Relaxed structures from a DFT study of these cases:
- an O vacancy with added NH near the interface of amorphous Al2O3 on amorphous InGaZnO4
- an O vacancy near the interface of amorphous Al2O3 on amorphous InGaZnO4

They can include metastable forms and reference structures, such as a clean host or a free molecule. Learned potentials proposed many of the starting structures, and made any amorphous part.

A periodic cell (Al52Ga20HIn20NO157Zn20, charge +3, net moment 1 μB), relaxed in HSE06:
271
Lattice="11 0 0 0 11 0 0 0 25.6374" pbc="T T T"
O 7.596 9.485 0.211
O 0.277 9.927 0.229
Ga 8.327 3.773 0.287
In 2.617 3.969 0.489
O 5.7 7.207 0.615
Zn 6.961 0.254 0.667
Zn 3.566 0.554 0.652
In 9.423 9.093 1.034
Ga 5.712 5.327 1.055
O 9.012 5.347 1.051
In 10.98 6.151 1.131
In 3.593 7.529 1.066
O 1.412 7.729 1.125
O 5.877 3.246 1.166
O 3.862 5.403 1.323
O 3.099 2.218 1.628
O 9.109 2.697 1.59
Zn 0.017 2.914 1.601
O 3.351 9.839 1.601
O 0.425 0.984 1.719
Zn 1.472 9.666 1.812
O 0.948 4.498 2.178
O 5.84 0.308 2.344
O 8.794 10.61 2.446
O 9.663 7.564 2.513
Ga 5.805 2.135 2.557
O 6.397 5.602 2.849
Zn 8.456 5.843 2.881
Ga 10.362 0.328 3.04
O 4.298 7.722 3.081
Ga 2.853 2.031 3.416
Zn 8.838 2.899 3.475
O 0.401 9.758 3.471
In 4.276 9.906 3.472
O 1.043 6.73 3.745
O 7.152 2.106 3.826
O 4.598 2.706 3.875
Zn 4.97 4.718 3.914
Ga 10.741 8.017 3.943
Ga 1.368 4.889 3.957
In 7.355 10.937 4.088
O 2.947 0.393 4.193
O 9.309 4.582 4.225
Zn 2.86 7.155 4.235
In 6.014 7.36 4.281
O 10.122 1.492 4.45
O 1.674 3.03 4.356
O 6.007 9.418 4.456
O 3.219 5.224 4.603
O 7.904 6.969 4.975
Zn 1.604 10.213 4.987
O 2.957 8.852 5.131
O 8.728 10.092 5.446
Ga 5.707 2.449 5.463
O 6.135 4.261 5.511
Zn 0.137 2.967 5.607
O 10.659 8.191 5.754
O 6.554 0.924 5.932
O 0.86 4.893 5.89
In 8.211 5.064 5.867
O 5.11 6.852 6.166
In 9.766 0.556 6.392
In 2.799 4.066 6.38
In 8.651 8.279 6.539
O 4.161 2.397 6.635
Zn 0.272 6.541 6.636
O 0.811 10.768 6.691
In 3.849 8.275 6.91
O 9.758 2.606 7.011
Zn 2.767 0.916 7.051
O 1.535 2.537 7.164
Zn 5.633 5.34 7.314
O 9.385 6.331 7.268
O 4.173 10.366 7.332
O 1.725 7.649 7.567
In 6.309 10.818 7.614
O 7.411 4.477 7.733
O 7.057 8.855 7.806
Ga 0.764 9.246 7.761
O 8.383 0.467 8.044
O 3.99 4.55 8.141
In 8.045 2.58 8.373
O 10.077 9.042 8.533
Ga 4.354 2.644 8.592
O 6.058 1.882 8.684
In 0.227 3.026 8.698
Zn 8.601 5.574 8.878
O 4.197 8.242 9.001
O 3.285 1.092 9.086
Ga 3.841 10.134 9.227
O 1.901 9.716 9.255
O 9.422 3.867 9.51
O 5.926 6.005 9.518
O 10.893 1.188 9.606
Zn 2.141 7.627 9.552
In 6.288 8.111 9.583
In 9.329 10.913 9.793
O 5.651 10.324 9.904
Zn 1.592 0.484 9.99
O 1.541 3.889 10.051
Ga 4.357 5.202 10.106
O 8.258 7.045 10.141
Ga 9.899 7.911 10.077
O 4.323 3.346 10.402
O 0.378 6.918 10.357
Zn 6.178 1.286 10.551
O 8.138 1.533 10.552
O 3.027 6.39 10.749
O 9.693 9.42 11.148
Ga 2.693 2.969 11.236
Zn 6.975 5.82 11.372
In 9.141 3.07 11.455
In 1.079 5.332 11.566
O 3.423 9.27 11.573
O 2.066 1.306 11.665
Ga 4.225 7.358 11.949
O 5.982 8.201 11.939
O 5.114 5.684 12.007
Zn 5.103 10.218 12.053
O 5.324 1.145 12.217
O 10.854 3.551 12.336
O 7.983 4.523 12.328
O 2.603 4.132 12.647
Ga 9.944 9.396 12.978
Ga 1.066 1.033 13.127
Ga 2.322 9.124 13.054
O 10.334 0.229 13.222
Zn 4.294 4.575 13.423
O 0.562 8.463 13.391
O 0.407 5.713 13.55
O 3.332 7.627 13.533
Ga 6.038 1.786 13.746
Ga 6.763 8.453 13.706
O 8.556 8.484 13.679
O 7.889 2.082 13.821
O 5.986 10.108 13.93
O 5.89 3.628 14.019
Al 7.714 4.009 14.011
O 1.989 10.688 13.95
Al 0.096 4.034 14.074
O 0.746 2.308 14.373
Al 0.618 7.089 14.583
In 9.629 1.462 14.786
O 9.441 3.763 14.856
O 7.486 5.573 14.958
O 5.806 7.599 15.218
O 5.147 1.253 15.332
O 4.154 5.703 15.255
Al 3.741 7.537 15.328
O 3.576 9.435 15.336
Al 5.048 10.464 15.348
O 2.026 6.849 15.598
O 10.278 7.271 15.704
Al 2.11 10.393 15.736
O 3.092 3.399 15.767
Al 5.846 5.651 15.772
O 0.748 4.3 15.875
O 9.209 10.563 15.95
Al 2.49 5.096 16.008
Al 8.687 6.491 15.967
Al 1.441 2.551 16.108
O 2.249 1.005 16.334
O 0.628 9.579 16.34
Al 4.605 2.697 16.364
O 8.221 8.158 16.496
Al 9.925 8.862 16.539
O 10.591 1.982 16.606
N 8.107 10.933 16.558
Al 9.801 3.63 16.733
O 5.774 4.038 16.687
H 7.476 10.145 16.682
O 5.626 9.719 16.843
Al 6.507 8.106 16.953
O 8.928 5.171 17.146
O 8.078 2.82 17.229
O 3.983 7.64 17.301
O 6.604 6.293 17.37
Al 7.263 4.377 17.604
O 2.828 10.183 17.721
O 2.495 5.252 17.783
O 4.323 1.939 17.922
Al 4.267 9.266 17.913
Al 7.915 1.264 17.963
O 1.589 2.647 18.054
Al 1.119 9.613 18.097
Al 2.673 1.096 18.179
Al 2.761 6.872 18.365
O 10.189 9.117 18.424
O 10.347 3.574 18.514
O 1.4 7.967 18.58
O 6.508 0.54 18.667
Al 10.936 1.845 18.651
Al 1.205 4.345 18.689
O 6.705 8.438 18.726
O 0.905 0.233 18.797
O 9.37 0.888 18.845
O 0.148 5.769 18.894
Al 7.228 6.752 19.178
O 7.516 4.754 19.32
Al 9.48 5.075 19.258
O 8.975 6.862 19.327
Al 10.736 7.432 19.305
Al 5.132 1.514 19.49
O 4.576 9.34 19.668
Al 9.518 10.326 19.65
Al 6.397 9.936 19.834
O 3.364 0.902 19.898
O 3.498 6.73 19.956
O 0.515 1.944 20.425
O 6.027 2.803 20.445
O 1.928 4.269 20.356
O 5.978 6.367 20.376
O 8.035 10.138 20.48
Al 1.018 0.223 20.714
Al 6.166 4.614 20.828
Al 4.887 7.751 20.78
O 2.092 9.771 20.818
O 5.594 0.35 20.881
O 9.804 4.731 20.963
O 0.136 7.498 21.012
O 10.504 10.351 21.045
Al 3.782 10.472 20.97
Al 2.991 5.492 21.101
O 6.247 8.783 21.448
Al 1.341 3.019 21.489
O 4.406 4.562 21.651
Al 6.631 1.664 21.828
Al 0.092 5.798 21.848
Al 1.694 8.199 21.784
O 3.639 8.282 22.003
Al 7.631 9.622 22.139
O 8.292 2.354 22.241
O 1.856 6.315 22.164
O 7.214 4.86 22.312
Al 8.896 4.214 22.407
O 1.021 0.492 22.509
O 2.717 2.465 22.509
O 0.486 4.011 22.634
O 3.886 10.951 22.758
Al 4.171 3.362 22.931
Al 10.639 10.255 22.862
O 7.02 0.111 22.987
O 9.103 9.091 22.973
O 5.631 2.387 23.125
O 9.811 5.956 23.099
Al 2.484 0.862 23.305
O 0.804 8.888 23.269
O 5.059 6.481 23.543
Al 4.17 7.942 23.637
Al 6.601 5.786 23.706
Al 5.379 10.863 23.731
Al 9.304 7.479 23.764
Al 8.737 1.742 23.862
O 10.025 0.544 24.158
O 9.348 3.556 24.186
O 7.602 7.193 24.176
O 5.388 9.155 24.23
Al 0.135 3.943 24.325
O 4.098 3.492 24.688
O 2.854 8.067 24.766
O 2.156 0.529 24.955
Al 5.747 2.656 25.023
Al 1.067 8.418 25.009
O 6.717 4.64 25.096
O 5.228 0.826 25.227
O 7.533 1.977 25.164
O 1.038 5.141 25.216
O 10.3 7.681 25.217
Al 6.575 8.244 25.181
O 0.603 2.578 25.322
Al 0.455 0.755 25.487

A periodic cell (Al52Ga20HIn20NO157Zn20, charge +4), relaxed in HSE06:
271
Lattice="11 0 0 0 11 0 0 0 25.6374" pbc="T T T"
O 0.247 9.927 0.207
Ga 8.302 3.73 0.277
O 5.551 7.169 0.34
O 7.568 9.481 0.254
In 2.575 3.967 0.469
Zn 3.548 0.564 0.643
Zn 6.909 0.252 0.673
Ga 5.671 5.338 0.99
O 8.928 5.34 0.989
In 9.413 9.1 1.044
In 10.928 6.146 1.112
In 3.532 7.525 1.065
O 1.379 7.733 1.096
O 5.929 3.297 1.152
O 3.827 5.398 1.309
O 3.107 2.237 1.615
O 9.113 2.685 1.589
Zn 0.014 2.906 1.615
O 3.329 9.847 1.586
O 0.422 0.973 1.713
Zn 1.449 9.688 1.793
O 0.911 4.516 2.165
O 5.813 0.34 2.343
O 8.781 10.613 2.449
Ga 5.797 2.169 2.538
O 9.655 7.54 2.488
O 6.363 5.678 2.77
Zn 8.409 5.835 2.838
Ga 10.349 0.331 3.038
O 4.307 7.743 3.043
Ga 2.852 2.052 3.405
Zn 8.841 2.907 3.474
O 0.385 9.756 3.454
In 4.256 9.931 3.459
O 1.057 6.75 3.721
O 7.142 2.131 3.808
O 4.593 2.741 3.853
Zn 4.966 4.758 3.866
Ga 1.362 4.911 3.941
Ga 10.733 8.009 3.925
In 7.343 10.965 4.09
O 2.93 0.415 4.188
O 9.284 4.614 4.185
Zn 2.872 7.172 4.224
O 1.663 3.053 4.327
In 6.006 7.397 4.281
O 10.119 1.504 4.44
O 5.986 9.454 4.451
O 3.217 5.243 4.582
O 7.889 6.999 4.964
Zn 1.587 10.215 4.975
O 2.961 8.871 5.11
Ga 5.717 2.49 5.438
O 8.714 10.112 5.442
O 6.136 4.307 5.465
Zn 0.154 2.972 5.599
O 10.647 8.198 5.73
In 8.213 5.096 5.845
O 6.575 0.975 5.932
O 0.86 4.914 5.876
O 5.095 6.878 6.152
In 9.767 0.567 6.384
In 2.805 4.096 6.366
In 8.648 8.298 6.526
O 4.175 2.432 6.617
Zn 0.273 6.564 6.628
O 0.807 10.779 6.684
In 3.84 8.302 6.901
Zn 2.785 0.942 7.024
O 9.771 2.617 6.998
O 1.549 2.554 7.142
Zn 5.631 5.359 7.284
O 9.38 6.353 7.254
O 4.181 10.395 7.315
O 1.723 7.677 7.564
In 6.32 10.845 7.599
O 7.405 4.492 7.705
O 7.058 8.881 7.801
Ga 0.771 9.275 7.776
O 8.393 0.484 8.043
O 3.997 4.574 8.132
In 8.047 2.597 8.345
O 10.086 9.065 8.546
Ga 4.364 2.666 8.578
O 6.065 1.895 8.679
In 0.237 3.032 8.679
Zn 8.588 5.596 8.858
O 4.197 8.27 8.99
O 3.286 1.119 9.075
Ga 3.849 10.167 9.206
O 1.915 9.741 9.26
O 9.427 3.888 9.476
O 5.937 6.027 9.515
O 10.894 1.212 9.622
Zn 2.158 7.651 9.553
In 6.289 8.133 9.574
In 9.334 10.926 9.794
O 5.643 10.344 9.915
Zn 1.595 0.507 9.992
O 1.557 3.872 10.044
Ga 4.367 5.218 10.094
O 8.269 7.061 10.138
Ga 9.912 7.921 10.078
O 4.34 3.361 10.39
O 0.394 6.933 10.361
Zn 6.183 1.316 10.553
O 8.143 1.543 10.558
O 3.038 6.4 10.748
Ga 2.719 2.955 11.229
O 9.704 9.431 11.162
In 9.162 3.096 11.41
Zn 6.981 5.833 11.359
In 1.111 5.329 11.538
O 3.429 9.256 11.592
O 2.092 1.29 11.682
O 6.004 8.211 11.943
O 5.124 5.7 12.007
Ga 4.236 7.37 11.959
Zn 5.099 10.241 12.034
O 5.301 1.173 12.212
O 10.865 3.539 12.327
O 7.988 4.524 12.308
O 2.617 4.119 12.639
Ga 9.968 9.399 12.984
Ga 2.337 9.118 13.072
Ga 1.112 1.021 13.157
O 10.367 0.224 13.28
Zn 4.295 4.593 13.412
O 0.576 8.453 13.407
O 0.467 5.691 13.537
O 3.35 7.627 13.559
Ga 6.001 1.805 13.749
Ga 6.772 8.484 13.693
O 7.856 2.083 13.839
O 8.57 8.577 13.768
O 5.982 10.135 13.912
O 5.883 3.648 14.011
Al 7.705 4.005 13.983
O 2.005 10.665 13.998
Al 0.13 4.027 14.051
O 0.791 2.325 14.375
Al 0.668 7.059 14.566
In 9.626 1.526 14.734
O 9.465 3.759 14.827
O 7.49 5.556 14.945
O 5.847 7.608 15.217
O 4.168 5.708 15.277
Al 5.074 10.475 15.349
O 5.144 1.266 15.355
Al 3.764 7.537 15.353
O 3.611 9.429 15.384
O 2.046 6.846 15.622
O 10.321 7.164 15.693
O 3.091 3.406 15.81
Al 5.858 5.641 15.772
Al 2.128 10.367 15.791
O 0.73 4.282 15.929
Al 8.698 6.441 15.952
Al 1.46 2.541 16.114
Al 2.511 5.108 16.059
O 9.087 10.527 16.077
O 2.251 0.992 16.358
Al 4.594 2.686 16.415
O 0.625 9.547 16.398
O 8.302 8.119 16.521
O 10.58 1.932 16.581
Al 10.042 8.685 16.597
Al 9.859 3.631 16.709
O 5.767 4.034 16.701
O 5.708 9.747 16.823
Al 6.553 8.12 16.923
N 8.285 10.776 16.947
O 8.93 5.125 17.119
O 8.05 2.769 17.18
O 4.045 7.643 17.336
O 6.641 6.295 17.359
H 8.022 9.914 17.485
Al 7.281 4.351 17.577
O 2.831 10.156 17.725
O 2.551 5.261 17.839
Al 4.326 9.293 17.907
O 4.292 1.921 17.974
Al 7.813 1.357 18.106
O 1.572 2.635 18.064
Al 2.658 1.068 18.208
Al 1.173 9.561 18.19
O 10.284 3.502 18.509
Al 2.883 6.867 18.467
O 10.213 9.044 18.462
Al 10.927 1.818 18.626
O 1.435 7.885 18.6
O 6.451 0.538 18.71
Al 1.247 4.33 18.698
O 6.792 8.473 18.696
O 0.881 0.219 18.779
O 9.325 0.783 18.781
O 0.134 5.693 18.874
Al 7.244 6.769 19.144
O 7.54 4.665 19.298
Al 9.467 5.006 19.271
O 8.987 6.804 19.312
Al 10.755 7.348 19.313
Al 5.065 1.448 19.561
O 4.599 9.421 19.627
Al 9.503 10.244 19.679
Al 6.349 9.882 19.891
O 3.312 0.837 19.954
O 3.566 6.7 20.089
O 0.461 1.926 20.414
O 6.02 2.769 20.43
O 1.92 4.24 20.375
O 6.049 6.311 20.35
O 8.012 10.137 20.493
Al 1 0.215 20.698
O 1.978 9.699 20.701
Al 6.208 4.56 20.775
O 5.622 0.336 20.955
O 9.804 4.7 20.98
O 0.108 7.443 21.019
Al 3.707 10.291 20.996
Al 2.982 5.435 21.15
O 10.473 10.358 21.059
Al 5.002 7.499 21.192
Al 1.293 2.993 21.491
O 6.278 8.756 21.474
O 4.416 4.51 21.669
Al 6.646 1.651 21.8
Al 1.648 8.181 21.763
Al 0.082 5.769 21.878
O 3.604 8.492 21.976
O 8.277 2.366 22.214
O 1.864 6.322 22.183
Al 7.64 9.639 22.166
O 7.192 4.847 22.289
Al 8.873 4.213 22.423
O 1.02 0.457 22.487
O 2.672 2.446 22.501
O 0.491 4.016 22.645
O 3.855 10.956 22.761
Al 4.15 3.286 22.907
Al 10.628 10.251 22.87
O 7.104 0.148 23.032
O 5.1 6.752 22.998
O 9.103 9.086 22.985
O 5.585 2.27 23.117
O 9.777 5.941 23.105
Al 2.46 0.851 23.303
O 0.788 8.876 23.255
Al 6.518 5.85 23.596
Al 4.141 8.139 23.621
Al 5.385 0.013 23.686
Al 8.682 1.698 23.826
Al 9.268 7.467 23.762
O 10.014 0.551 24.143
O 7.541 7.223 24.123
O 9.327 3.539 24.173
O 5.399 9.273 24.206
Al 0.103 3.935 24.33
O 4.072 3.502 24.653
O 2.839 8.069 24.743
O 2.131 0.527 24.952
Al 5.732 2.71 25.015
O 6.563 4.675 24.969
Al 1.036 8.412 24.995
O 7.512 2.021 25.15
Al 6.556 8.305 25.14
O 5.22 0.874 25.25
O 1 5.151 25.202
O 10.261 7.678 25.212
O 0.601 2.584 25.327
Al 0.432 0.76 25.484
